Relaxed structures from a DFT study of SiF3CH3 adsorbed on Si-terminated tetragonal MoSi2(112) precovered with 14.5 F per nm²

They can include metastable forms and reference structures, such as a clean host or a free molecule. Learned potentials proposed many of the starting structures, and made any amorphous part.

A slab (CF21H3Mo24Si61), relaxed in rev-vdW-DF2 with the first 48 atoms held:
110
Lattice="12.8556 0 0 -3.222 9.6417 0 0 0 27.5" pbc="T T F"
Si 3.178 3.18 6
Si 9.606 3.18 6
Si -0.039 6.394 6
Si 6.389 6.394 6
Si 3.172 9.608 6
Si 9.6 9.608 6
Si 5.609 2.397 6.673
Si 12.036 2.397 6.673
Si 2.392 5.611 6.673
Si 8.82 5.611 6.673
Si -0.825 8.825 6.673
Si 5.603 8.825 6.673
Mo 1.581 1.583 7.321
Mo 8.009 1.583 7.321
Mo 4.793 4.797 7.321
Mo 11.22 4.797 7.321
Mo 1.576 8.011 7.321
Mo 8.004 8.011 7.321
Si 3.982 0.769 7.968
Si 10.41 0.769 7.968
Si 0.765 3.983 7.968
Si 7.193 3.983 7.968
Si 3.977 7.197 7.968
Si 10.404 7.197 7.968
Si 3.196 3.199 8.641
Si 9.624 3.199 8.641
Si -0.02 6.413 8.641
Si 6.407 6.413 8.641
Si 3.191 9.627 8.641
Si 9.619 9.627 8.641
Mo 5.597 2.385 9.289
Mo 12.024 2.385 9.289
Mo 2.38 5.599 9.289
Mo 8.808 5.599 9.289
Mo -0.836 8.813 9.289
Mo 5.591 8.813 9.289
Si 1.57 1.571 9.937
Si 7.997 1.571 9.937
Si 4.781 4.785 9.937
Si 11.209 4.785 9.937
Si 1.564 7.999 9.937
Si 7.992 7.999 9.937
Si 4 0.787 10.609
Si 10.428 0.787 10.609
Si 0.784 4.001 10.609
Si 7.212 4.001 10.609
Si 3.995 7.215 10.609
Si 10.423 7.215 10.609
Mo 3.193 3.197 11.236
Mo 9.613 3.168 11.2
Mo 6.381 6.38 11.218
Mo 3.173 9.604 11.229
Mo 9.593 9.62 11.236
Mo -0.03 6.421 11.294
Si 5.553 2.378 11.889
Si 2.408 5.576 11.88
Si 5.637 8.688 11.874
Si 11.978 2.381 12.02
Si 8.747 5.541 12.045
Si -0.89 8.833 12.035
Si 7.985 1.632 12.385
Si 1.609 1.636 12.483
Si 11.189 4.814 12.482
Si 8.014 8.036 12.465
Si 1.616 8.07 12.534
Si 4.88 4.851 12.69
Mo 4.037 0.836 13.168
Mo 10.386 0.834 13.245
Mo 7.219 3.862 13.181
Mo 0.827 4.07 13.156
Mo 3.925 7.203 13.216
Mo 10.379 7.26 13.235
Si -0.281 6.213 13.876
Si 2.88 2.885 14.113
Si 5.071 9.374 14.085
Si 2.426 5.606 14.447
Si 2.751 9.302 14.365
Si 5.576 2.526 14.473
Si 8.735 2.467 14.535
Si 8.786 9.085 14.473
F -0.009 3.032 14.989
F 9.317 6.132 15.008
F -0.098 9.547 15.047
Si 11.359 2.264 15.076
Si 7.898 5.237 15.074
F 0.477 6.999 15.149
Si -1.494 8.637 15.077
F 0.768 0.428 15.241
F 6.868 6.712 15.233
F 10.533 3.697 15.338
Si 5.053 6.734 15.379
F 2.674 2.668 15.712
F 2.45 9.067 15.937
F 2.389 5.465 16.047
F 8.485 8.576 15.972
F 8.485 2.086 16.083
F 5.532 2.42 16.078
F 5.04 5.328 16.15
F 5.045 7.832 16.544
F 11.455 1.697 16.56
F 7.916 4.874 16.621
F -1.525 8.128 16.579
H 4.016 0.867 17.606
F 1.115 7.412 18.052
H 2.665 0.305 18.633
C 3.746 0.503 18.607
F 3.038 8.848 18.945
Si 1.464 8.625 19.026
H 3.967 1.301 19.329
F 1.141 8.128 20.503

A slab (CF21H3Mo24Si61), relaxed in rev-vdW-DF2 with the first 48 atoms held:
110
Lattice="12.8556 0 0 -3.222 9.6417 0 0 0 27.5" pbc="T T F"
Si 3.178 3.18 6
Si 9.606 3.18 6
Si -0.039 6.394 6
Si 6.389 6.394 6
Si 3.172 9.608 6
Si 9.6 9.608 6
Si 5.609 2.397 6.673
Si 12.036 2.397 6.673
Si 2.392 5.611 6.673
Si 8.82 5.611 6.673
Si -0.825 8.825 6.673
Si 5.603 8.825 6.673
Mo 1.581 1.583 7.321
Mo 8.009 1.583 7.321
Mo 4.793 4.797 7.321
Mo 11.22 4.797 7.321
Mo 1.576 8.011 7.321
Mo 8.004 8.011 7.321
Si 3.982 0.769 7.968
Si 10.41 0.769 7.968
Si 0.765 3.983 7.968
Si 7.193 3.983 7.968
Si 3.977 7.197 7.968
Si 10.404 7.197 7.968
Si 3.196 3.199 8.641
Si 9.624 3.199 8.641
Si -0.02 6.413 8.641
Si 6.407 6.413 8.641
Si 3.191 9.627 8.641
Si 9.619 9.627 8.641
Mo 5.597 2.385 9.289
Mo 12.024 2.385 9.289
Mo 2.38 5.599 9.289
Mo 8.808 5.599 9.289
Mo -0.836 8.813 9.289
Mo 5.591 8.813 9.289
Si 1.57 1.571 9.937
Si 7.997 1.571 9.937
Si 4.781 4.785 9.937
Si 11.209 4.785 9.937
Si 1.564 7.999 9.937
Si 7.992 7.999 9.937
Si 4 0.787 10.609
Si 10.428 0.787 10.609
Si 0.784 4.001 10.609
Si 7.212 4.001 10.609
Si 3.995 7.215 10.609
Si 10.423 7.215 10.609
Mo 3.193 3.186 11.238
Mo 9.596 3.177 11.233
Mo -0.031 6.413 11.23
Mo 6.382 6.381 11.225
Mo 3.184 9.607 11.221
Mo 9.592 9.61 11.241
Si 5.603 2.33 11.889
Si 2.326 5.627 11.905
Si 5.587 8.748 11.899
Si 11.976 2.37 12.044
Si -0.887 8.812 12.042
Si 8.769 5.541 12.055
Si 8.004 1.575 12.429
Si 8.032 7.995 12.444
Si 1.625 1.637 12.521
Si 4.791 4.772 12.486
Si -1.597 4.859 12.494
Si 1.608 8.053 12.492
Mo 4.061 0.806 13.152
Mo 10.363 0.766 13.248
Mo 0.81 4.053 13.154
Mo 4.023 7.189 13.19
Mo 7.166 3.94 13.251
Mo 10.419 7.256 13.255
Si 3.141 3.145 13.804
Si 2.795 9.201 14.249
Si -0.369 6.011 14.354
Si 8.842 9.042 14.435
Si 8.759 2.436 14.521
Si 5.483 2.543 14.512
Si 2.547 5.521 14.522
Si 5.493 8.876 14.463
Si 5.589 5.771 14.569
F 0.703 7.17 14.948
F -0.082 2.966 14.981
F 9.526 6.088 15.033
F -0.042 9.618 15.04
Si 11.353 2.102 15.091
Si 8.129 5.195 15.11
Si -1.425 8.678 15.051
F 0.829 0.462 15.185
F 10.345 3.466 15.355
F 7.125 6.622 15.353
F -0.844 5.456 15.797
F 2.609 9.124 15.858
F 8.328 1.935 15.993
F 5.159 5.283 16.045
F 8.605 8.574 15.961
F 5.435 2.396 16.115
F 2.41 5.449 16.119
F 5.544 8.733 16.062
F 2.51 2.474 16.429
F 11.468 1.605 16.596
F 8.187 4.729 16.627
F -1.412 8.22 16.575
H 4.482 0.731 18.012
Si 2.762 2.464 18.026
H 2.874 0.044 18.37
F 3.645 3.739 18.352
C 3.542 0.896 18.556
F 1.326 2.689 18.667
H 3.766 0.931 19.632

A slab (CF21H3Mo24Si61), relaxed in rev-vdW-DF2 with the first 48 atoms held:
110
Lattice="12.8556 0 0 -3.222 9.6417 0 0 0 27.5" pbc="T T F"
Si 3.178 3.18 6
Si 9.606 3.18 6
Si -0.039 6.394 6
Si 6.389 6.394 6
Si 3.172 9.608 6
Si 9.6 9.608 6
Si 5.609 2.397 6.673
Si 12.036 2.397 6.673
Si 2.392 5.611 6.673
Si 8.82 5.611 6.673
Si -0.825 8.825 6.673
Si 5.603 8.825 6.673
Mo 1.581 1.583 7.321
Mo 8.009 1.583 7.321
Mo 4.793 4.797 7.321
Mo 11.22 4.797 7.321
Mo 1.576 8.011 7.321
Mo 8.004 8.011 7.321
Si 3.982 0.769 7.968
Si 10.41 0.769 7.968
Si 0.765 3.983 7.968
Si 7.193 3.983 7.968
Si 3.977 7.197 7.968
Si 10.404 7.197 7.968
Si 3.196 3.199 8.641
Si 9.624 3.199 8.641
Si -0.02 6.413 8.641
Si 6.407 6.413 8.641
Si 3.191 9.627 8.641
Si 9.619 9.627 8.641
Mo 5.597 2.385 9.289
Mo 12.024 2.385 9.289
Mo 2.38 5.599 9.289
Mo 8.808 5.599 9.289
Mo -0.836 8.813 9.289
Mo 5.591 8.813 9.289
Si 1.57 1.571 9.937
Si 7.997 1.571 9.937
Si 4.781 4.785 9.937
Si 11.209 4.785 9.937
Si 1.564 7.999 9.937
Si 7.992 7.999 9.937
Si 4 0.787 10.609
Si 10.428 0.787 10.609
Si 0.784 4.001 10.609
Si 7.212 4.001 10.609
Si 3.995 7.215 10.609
Si 10.423 7.215 10.609
Mo 3.193 3.186 11.238
Mo 9.596 3.177 11.233
Mo -0.031 6.413 11.23
Mo 6.382 6.381 11.225
Mo 3.184 9.607 11.221
Mo 9.592 9.61 11.241
Si 5.603 2.33 11.889
Si 2.326 5.627 11.905
Si 5.587 8.748 11.899
Si 11.976 2.37 12.044
Si -0.887 8.812 12.042
Si 8.769 5.541 12.055
Si 8.003 1.575 12.429
Si 8.032 7.995 12.445
Si 1.625 1.637 12.521
Si 4.791 4.772 12.487
Si -1.597 4.859 12.494
Si 1.608 8.053 12.492
Mo 4.061 0.806 13.153
Mo 10.363 0.766 13.248
Mo 0.81 4.053 13.154
Mo 4.023 7.189 13.19
Mo 7.166 3.94 13.251
Mo 10.419 7.256 13.255
Si 3.141 3.145 13.804
Si 2.794 9.201 14.25
Si -0.369 6.011 14.354
Si 8.842 9.043 14.435
Si 8.759 2.436 14.521
Si 5.483 2.542 14.513
Si 2.547 5.521 14.522
Si 5.492 8.876 14.463
Si 5.589 5.771 14.569
F 0.704 7.171 14.948
F -0.081 2.966 14.981
F 9.526 6.088 15.033
F -0.042 9.619 15.04
Si 11.353 2.103 15.092
Si 8.13 5.195 15.11
Si -1.425 8.677 15.051
F 0.828 0.461 15.185
F 10.346 3.466 15.356
F 7.125 6.622 15.353
F -0.843 5.456 15.796
F 2.608 9.123 15.859
F 8.328 1.936 15.994
F 5.159 5.283 16.045
F 8.604 8.574 15.961
F 5.436 2.394 16.115
F 2.41 5.45 16.119
F 5.544 8.733 16.062
F 2.508 2.476 16.431
F 11.469 1.605 16.596
F 8.188 4.729 16.627
F -1.413 8.218 16.575
H 4.468 0.72 18.019
Si 2.76 2.466 18.028
H 2.853 0.046 18.374
F 3.654 3.735 18.352
C 3.527 0.893 18.561
F 1.327 2.705 18.669
H 3.748 0.927 19.637

A slab (CF21H3Mo24Si61), relaxed in rev-vdW-DF2 with the first 48 atoms held:
110
Lattice="12.8556 0 0 -3.222 9.6417 0 0 0 27.5" pbc="T T F"
Si 3.178 3.18 6
Si 9.606 3.18 6
Si -0.039 6.394 6
Si 6.389 6.394 6
Si 3.172 9.608 6
Si 9.6 9.608 6
Si 5.609 2.397 6.673
Si 12.036 2.397 6.673
Si 2.392 5.611 6.673
Si 8.82 5.611 6.673
Si -0.825 8.825 6.673
Si 5.603 8.825 6.673
Mo 1.581 1.583 7.321
Mo 8.009 1.583 7.321
Mo 4.793 4.797 7.321
Mo 11.22 4.797 7.321
Mo 1.576 8.011 7.321
Mo 8.004 8.011 7.321
Si 3.982 0.769 7.968
Si 10.41 0.769 7.968
Si 0.765 3.983 7.968
Si 7.193 3.983 7.968
Si 3.977 7.197 7.968
Si 10.404 7.197 7.968
Si 3.196 3.199 8.641
Si 9.624 3.199 8.641
Si -0.02 6.413 8.641
Si 6.407 6.413 8.641
Si 3.191 9.627 8.641
Si 9.619 9.627 8.641
Mo 5.597 2.385 9.289
Mo 12.024 2.385 9.289
Mo 2.38 5.599 9.289
Mo 8.808 5.599 9.289
Mo -0.836 8.813 9.289
Mo 5.591 8.813 9.289
Si 1.57 1.571 9.937
Si 7.997 1.571 9.937
Si 4.781 4.785 9.937
Si 11.209 4.785 9.937
Si 1.564 7.999 9.937
Si 7.992 7.999 9.937
Si 4 0.787 10.609
Si 10.428 0.787 10.609
Si 0.784 4.001 10.609
Si 7.212 4.001 10.609
Si 3.995 7.215 10.609
Si 10.423 7.215 10.609
Mo 3.191 3.181 11.228
Mo 9.593 3.177 11.222
Mo 6.388 6.382 11.226
Mo 3.177 9.604 11.212
Mo 9.594 9.617 11.24
Mo -0.021 6.417 11.296
Si 5.561 2.351 11.895
Si 2.387 5.584 11.888
Si 5.594 8.734 11.935
Si 11.963 2.372 12.035
Si -0.882 8.828 12.028
Si 8.75 5.539 12.068
Si 7.996 1.565 12.387
Si 1.604 1.619 12.482
Si 4.828 4.767 12.472
Si 11.205 4.81 12.487
Si 8.018 8.021 12.452
Si 1.652 8.074 12.538
Mo 4.046 0.817 13.162
Mo 0.841 4.063 13.164
Mo 4.015 7.148 13.167
Mo 10.409 7.265 13.239
Mo 10.355 0.792 13.252
Mo 7.166 3.91 13.255
Si -0.249 6.211 13.885
Si 2.869 2.839 14.118
Si 2.906 9.296 14.305
Si 5.702 2.269 14.507
Si 2.472 5.625 14.485
Si 5.602 5.763 14.55
Si 5.348 9.015 14.486
Si 8.778 9.053 14.467
Si 8.648 2.295 14.554
F -0.018 2.985 14.967
F 9.543 6.099 15.035
F -0.04 9.539 15.033
Si 11.336 2.238 15.057
Si 8.16 5.174 15.107
F 0.636 7.042 15.051
Si -1.466 8.676 15.077
F 0.84 0.459 15.259
F 10.517 3.663 15.276
F 7.115 6.601 15.318
F 2.717 2.684 15.729
F 2.505 8.978 15.845
F 5.157 5.215 16.001
F 8.566 8.579 15.991
F 8.454 2.021 16.13
F 5.559 2.292 16.105
F 2.453 5.476 16.082
F 5.535 8.748 16.063
F 11.434 1.703 16.558
F 8.213 4.744 16.633
F -1.451 8.124 16.564
F -0.622 5.23 16.675
H 1.677 3.652 17.994
Si -0.154 5.254 18.215
F 0.687 6.586 18.409
H 0.158 2.847 18.475
C 0.784 3.738 18.63
F -1.489 5.402 19.064
H 1.105 3.758 19.68

A slab (CF21H3Mo24Si61), relaxed in rev-vdW-DF2 with the first 48 atoms held:
110
Lattice="12.8556 0 0 -3.222 9.6417 0 0 0 27.5" pbc="T T F"
Si 3.178 3.18 6
Si 9.606 3.18 6
Si -0.039 6.394 6
Si 6.389 6.394 6
Si 3.172 9.608 6
Si 9.6 9.608 6
Si 5.609 2.397 6.673
Si 12.036 2.397 6.673
Si 2.392 5.611 6.673
Si 8.82 5.611 6.673
Si -0.825 8.825 6.673
Si 5.603 8.825 6.673
Mo 1.581 1.583 7.321
Mo 8.009 1.583 7.321
Mo 4.793 4.797 7.321
Mo 11.22 4.797 7.321
Mo 1.576 8.011 7.321
Mo 8.004 8.011 7.321
Si 3.982 0.769 7.968
Si 10.41 0.769 7.968
Si 0.765 3.983 7.968
Si 7.193 3.983 7.968
Si 3.977 7.197 7.968
Si 10.404 7.197 7.968
Si 3.196 3.199 8.641
Si 9.624 3.199 8.641
Si -0.02 6.413 8.641
Si 6.407 6.413 8.641
Si 3.191 9.627 8.641
Si 9.619 9.627 8.641
Mo 5.597 2.385 9.289
Mo 12.024 2.385 9.289
Mo 2.38 5.599 9.289
Mo 8.808 5.599 9.289
Mo -0.836 8.813 9.289
Mo 5.591 8.813 9.289
Si 1.57 1.571 9.937
Si 7.997 1.571 9.937
Si 4.781 4.785 9.937
Si 11.209 4.785 9.937
Si 1.564 7.999 9.937
Si 7.992 7.999 9.937
Si 4 0.787 10.609
Si 10.428 0.787 10.609
Si 0.784 4.001 10.609
Si 7.212 4.001 10.609
Si 3.995 7.215 10.609
Si 10.423 7.215 10.609
Mo 3.193 3.181 11.229
Mo 9.593 3.179 11.22
Mo 6.388 6.382 11.227
Mo 3.176 9.602 11.214
Mo 9.594 9.62 11.237
Mo -0.019 6.416 11.298
Si 5.562 2.348 11.897
Si 2.389 5.585 11.882
Si 5.598 8.735 11.94
Si 11.962 2.374 12.035
Si -0.884 8.828 12.028
Si 8.747 5.542 12.069
Si 7.999 1.568 12.378
Si 1.605 1.617 12.479
Si 4.832 4.764 12.474
Si 11.204 4.812 12.489
Si 8.021 8.034 12.461
Si 1.648 8.067 12.549
Mo 4.045 0.812 13.16
Mo 0.845 4.061 13.16
Mo 4.016 7.147 13.166
Mo 10.404 7.261 13.23
Mo 10.35 0.804 13.255
Mo 7.167 3.905 13.256
Si -0.251 6.208 13.883
Si 2.888 2.847 14.093
Si 2.901 9.29 14.312
Si 5.71 2.253 14.51
Si 2.491 5.605 14.472
Si 5.343 9.019 14.492
Si 8.79 9.083 14.481
Si 8.626 2.268 14.562
Si 5.607 5.764 14.552
F 0.001 2.962 14.949
F 9.54 6.105 15.031
F -0.06 9.539 15.041
Si 11.33 2.271 15.074
Si 8.165 5.168 15.105
Si -1.468 8.652 15.08
F 0.797 0.437 15.213
F 0.504 6.962 15.17
F 10.589 3.726 15.317
F 7.113 6.599 15.307
F 2.76 2.709 15.707
F 2.486 8.956 15.846
F 5.167 5.213 16.005
F 8.555 8.574 15.987
F 8.457 2.03 16.145
F 5.559 2.286 16.109
F 2.484 5.501 16.068
F 5.532 8.743 16.067
F 11.408 1.683 16.549
F 8.211 4.75 16.633
F -1.492 8.127 16.572
F 0.414 3.933 17.566
F 1.305 1.565 17.972
H 3.526 3.714 18.011
Si 1.247 3.033 18.591
C 2.915 3.715 18.923
H 2.842 4.748 19.29
H 3.427 3.112 19.686
F 0.371 2.939 19.916

A slab (CF21H3Mo24Si61), relaxed in rev-vdW-DF2 with the first 48 atoms held:
110
Lattice="12.8556 0 0 -3.222 9.6417 0 0 0 27.5" pbc="T T F"
Si 3.178 3.18 6
Si 9.606 3.18 6
Si -0.039 6.394 6
Si 6.389 6.394 6
Si 3.172 9.608 6
Si 9.6 9.608 6
Si 5.609 2.397 6.673
Si 12.036 2.397 6.673
Si 2.392 5.611 6.673
Si 8.82 5.611 6.673
Si -0.825 8.825 6.673
Si 5.603 8.825 6.673
Mo 1.581 1.583 7.321
Mo 8.009 1.583 7.321
Mo 4.793 4.797 7.321
Mo 11.22 4.797 7.321
Mo 1.576 8.011 7.321
Mo 8.004 8.011 7.321
Si 3.982 0.769 7.968
Si 10.41 0.769 7.968
Si 0.765 3.983 7.968
Si 7.193 3.983 7.968
Si 3.977 7.197 7.968
Si 10.404 7.197 7.968
Si 3.196 3.199 8.641
Si 9.624 3.199 8.641
Si -0.02 6.413 8.641
Si 6.407 6.413 8.641
Si 3.191 9.627 8.641
Si 9.619 9.627 8.641
Mo 5.597 2.385 9.289
Mo 12.024 2.385 9.289
Mo 2.38 5.599 9.289
Mo 8.808 5.599 9.289
Mo -0.836 8.813 9.289
Mo 5.591 8.813 9.289
Si 1.57 1.571 9.937
Si 7.997 1.571 9.937
Si 4.781 4.785 9.937
Si 11.209 4.785 9.937
Si 1.564 7.999 9.937
Si 7.992 7.999 9.937
Si 4 0.787 10.609
Si 10.428 0.787 10.609
Si 0.784 4.001 10.609
Si 7.212 4.001 10.609
Si 3.995 7.215 10.609
Si 10.423 7.215 10.609
Mo 9.593 3.181 11.244
Mo 6.376 6.387 11.223
Mo 3.177 9.597 11.233
Mo 3.2 3.181 11.253
Mo -0.02 6.408 11.29
Mo 9.608 9.623 11.292
Si 5.616 2.302 11.912
Si 2.349 5.596 11.894
Si 11.974 2.404 12.02
Si 8.741 5.558 12.032
Si -0.839 8.815 11.999
Si 5.537 8.752 12.05
Si 8.015 1.575 12.44
Si 4.805 4.781 12.371
Si 1.639 1.614 12.525
Si 11.205 4.787 12.482
Si 1.617 8.015 12.486
Si 7.952 7.99 12.461
Mo 0.83 4.013 13.134
Mo 4.066 0.772 13.181
Mo 10.409 0.87 13.243
Mo 10.433 7.236 13.18
Mo 7.134 3.982 13.277
Mo 3.971 7.124 13.271
Si 3.159 3.12 13.822
Si 9.304 9.396 13.793
Si -0.225 6.145 13.858
Si 8.786 2.587 14.446
Si 5.46 2.514 14.54
Si 2.556 5.406 14.548
Si 2.584 9.01 14.453
Si 5.375 5.422 14.581
F 0.119 2.942 15.03
F 9.637 6.079 14.974
F 6.442 9.279 15.046
Si 11.436 2.289 15.089
Si 8.099 5.415 15.102
Si 5.052 8.363 15.089
Si -1.424 8.478 15.088
F -0.172 9.55 15.119
F 7.299 0.222 15.243
F 0.67 0.309 15.23
F 0.274 6.902 15.277
F 10.725 3.746 15.393
F 7.391 6.885 15.353
F 8.666 2.204 16.009
F 2.082 8.666 15.954
F 5.498 2.296 16.14
F 2.356 5.365 16.143
F 5.231 5.207 16.171
F 11.472 1.584 16.517
F 2.548 2.376 16.48
F 8.185 4.855 16.591
F 5.048 7.969 16.627
F -1.642 8.073 16.609
H 4.482 0.6 18.068
Si 2.792 2.363 18.074
F 3.693 3.623 18.408
H -0.362 9.582 18.412
C 3.541 0.78 18.607
F 1.357 2.61 18.712
H 3.757 0.805 19.684

A slab (F18Mo24Si60), relaxed in rev-vdW-DF2 with the first 48 atoms held:
102
Lattice="12.8556 0 0 -3.222 9.6417 0 0 0 27.5" pbc="T T F"
Si 3.178 3.18 6
Si 9.606 3.18 6
Si -0.039 6.394 6
Si 6.389 6.394 6
Si 3.172 9.608 6
Si 9.6 9.608 6
Si 5.609 2.397 6.673
Si 12.036 2.397 6.673
Si 2.392 5.611 6.673
Si 8.82 5.611 6.673
Si -0.825 8.825 6.673
Si 5.603 8.825 6.673
Mo 1.581 1.583 7.321
Mo 8.009 1.583 7.321
Mo 4.793 4.797 7.321
Mo 11.22 4.797 7.321
Mo 1.576 8.011 7.321
Mo 8.004 8.011 7.321
Si 3.982 0.769 7.968
Si 10.41 0.769 7.968
Si 0.765 3.983 7.968
Si 7.193 3.983 7.968
Si 3.977 7.197 7.968
Si 10.404 7.197 7.968
Si 3.196 3.199 8.641
Si 9.624 3.199 8.641
Si -0.02 6.413 8.641
Si 6.407 6.413 8.641
Si 3.191 9.627 8.641
Si 9.619 9.627 8.641
Mo 5.597 2.385 9.289
Mo 12.024 2.385 9.289
Mo 2.38 5.599 9.289
Mo 8.808 5.599 9.289
Mo -0.836 8.813 9.289
Mo 5.591 8.813 9.289
Si 1.57 1.571 9.937
Si 7.997 1.571 9.937
Si 4.781 4.785 9.937
Si 11.209 4.785 9.937
Si 1.564 7.999 9.937
Si 7.992 7.999 9.937
Si 4 0.787 10.609
Si 10.428 0.787 10.609
Si 0.784 4.001 10.609
Si 7.212 4.001 10.609
Si 3.995 7.215 10.609
Si 10.423 7.215 10.609
Mo 9.593 3.181 11.244
Mo 6.376 6.387 11.224
Mo 3.177 9.598 11.231
Mo 3.2 3.181 11.253
Mo -0.019 6.409 11.289
Mo 9.608 9.623 11.293
Si 5.618 2.301 11.912
Si 2.348 5.598 11.893
Si 11.974 2.404 12.021
Si 8.742 5.559 12.033
Si -0.838 8.815 12.001
Si 5.537 8.752 12.05
Si 8.015 1.574 12.44
Si 4.803 4.779 12.377
Si 1.638 1.613 12.521
Si 11.206 4.787 12.481
Si 1.619 8.017 12.486
Si 7.953 7.99 12.463
Mo 0.829 4.014 13.131
Mo 4.067 0.771 13.18
Mo 10.41 0.87 13.242
Mo -2.419 7.237 13.18
Mo 7.135 3.982 13.277
Mo 3.971 7.126 13.27
Si 3.161 3.121 13.808
Si 9.306 9.395 13.797
Si -0.223 6.145 13.856
Si 8.788 2.587 14.444
Si 5.459 2.515 14.547
Si 2.559 5.404 14.547
Si 2.578 9.009 14.459
Si 5.391 5.442 14.576
F 0.133 2.929 15.038
F 9.642 6.079 14.972
F 6.441 9.28 15.044
Si 11.44 2.289 15.087
Si 8.106 5.413 15.102
Si 5.047 8.37 15.092
Si -1.421 8.476 15.1
F -0.183 9.566 15.133
F 7.297 0.225 15.245
F 0.658 0.301 15.239
F 0.287 6.903 15.269
F 7.394 6.883 15.35
F 10.739 3.752 15.384
F 8.672 2.208 16.007
F 2.08 8.656 15.954
F 5.461 2.311 16.142
F 2.366 5.325 16.141
F 5.235 5.214 16.163
F 11.463 1.587 16.517
F 8.191 4.854 16.59
F -1.647 8.049 16.608
F 5.049 7.969 16.627
